Relaxed crystal structures

La3AlN (Pm-3m), relaxed in r2SCAN:
{"group": "Pm-3m", "cell": {"a": 5.101}, "sites": [["La", "3c", 0, 0.5, 0.5], ["Al", "1a", 0, 0, 0], ["N", "1b", 0.5, 0.5, 0.5]]}

Zr3TlN (Pm-3m), relaxed in r2SCAN:
{"group": "Pm-3m", "cell": {"a": 4.511}, "sites": [["Zr", "3c", 0, 0.5, 0.5], ["Tl", "1a", 0, 0, 0], ["N", "1b", 0.5, 0.5, 0.5]]}

Zr3HgN (Pm-3m), relaxed in r2SCAN:
{"group": "Pm-3m", "cell": {"a": 4.483}, "sites": [["Zr", "3c", 0, 0.5, 0.5], ["Hg", "1a", 0, 0, 0], ["N", "1b", 0.5, 0.5, 0.5]]}

La3SnN (Pm-3m), relaxed in r2SCAN:
{"group": "Pm-3m", "cell": {"a": 5.111}, "sites": [["La", "3c", 0, 0.5, 0.5], ["Sn", "1a", 0, 0, 0], ["N", "1b", 0.5, 0.5, 0.5]]}

Th3TlN (Pm-3m), relaxed in r2SCAN:
{"group": "Pm-3m", "cell": {"a": 5.008}, "sites": [["Th", "3c", 0, 0.5, 0.5], ["Tl", "1a", 0, 0, 0], ["N", "1b", 0.5, 0.5, 0.5]]}

Th3CdN (Pm-3m), relaxed in PBEsol:
{"group": "Pm-3m", "cell": {"a": 4.94}, "sites": [["Th", "3c", 0, 0.5, 0.5], ["Cd", "1a", 0, 0, 0], ["N", "1b", 0.5, 0.5, 0.5]]}

Th3CdN (Pm-3m), relaxed in r2SCAN:
{"group": "Pm-3m", "cell": {"a": 5.005}, "sites": [["Th", "3c", 0, 0.5, 0.5], ["Cd", "1a", 0, 0, 0], ["N", "1b", 0.5, 0.5, 0.5]]}

Ti3ZnN (Pm-3m), relaxed in PBEsol:
{"group": "Pm-3m", "cell": {"a": 4.059}, "sites": [["Ti", "3c", 0, 0.5, 0.5], ["Zn", "1a", 0, 0, 0], ["N", "1b", 0.5, 0.5, 0.5]]}

Ti3CdN (Pm-3m), relaxed in r2SCAN:
{"group": "Pm-3m", "cell": {"a": 4.168}, "sites": [["Ti", "3c", 0, 0.5, 0.5], ["Cd", "1a", 0, 0, 0], ["N", "1b", 0.5, 0.5, 0.5]]}

Y3SnN (Pm-3m), relaxed in r2SCAN:
{"group": "Pm-3m", "cell": {"a": 4.791}, "sites": [["Y", "3c", 0, 0.5, 0.5], ["Sn", "1a", 0, 0, 0], ["N", "1b", 0.5, 0.5, 0.5]]}

Y3PbN (Pm-3m), relaxed in r2SCAN:
{"group": "Pm-3m", "cell": {"a": 4.815}, "sites": [["Y", "3c", 0, 0.5, 0.5], ["Pb", "1a", 0, 0, 0], ["N", "1b", 0.5, 0.5, 0.5]]}

Ti3AuN (Pm-3m), relaxed in PBEsol:
{"group": "Pm-3m", "cell": {"a": 4.088}, "sites": [["Ti", "3c", 0, 0.5, 0.5], ["Au", "1a", 0, 0, 0], ["N", "1b", 0.5, 0.5, 0.5]]}

Hf3AuN (Pm-3m), relaxed in r2SCAN:
{"group": "Pm-3m", "cell": {"a": 4.385}, "sites": [["Hf", "3c", 0, 0.5, 0.5], ["Au", "1a", 0, 0, 0], ["N", "1b", 0.5, 0.5, 0.5]]}

MgZr3N (Pm-3m), relaxed in PBEsol:
{"group": "Pm-3m", "cell": {"a": 4.48}, "sites": [["Zr", "3c", 0, 0.5, 0.5], ["Mg", "1a", 0, 0, 0], ["N", "1b", 0.5, 0.5, 0.5]]}

Hf3HgN (Pm-3m), relaxed in r2SCAN:
{"group": "Pm-3m", "cell": {"a": 4.422}, "sites": [["Hf", "3c", 0, 0.5, 0.5], ["Hg", "1a", 0, 0, 0], ["N", "1b", 0.5, 0.5, 0.5]]}

Zr3HgN (Pm-3m), relaxed in PBEsol:
{"group": "Pm-3m", "cell": {"a": 4.445}, "sites": [["Zr", "3c", 0, 0.5, 0.5], ["Hg", "1a", 0, 0, 0], ["N", "1b", 0.5, 0.5, 0.5]]}
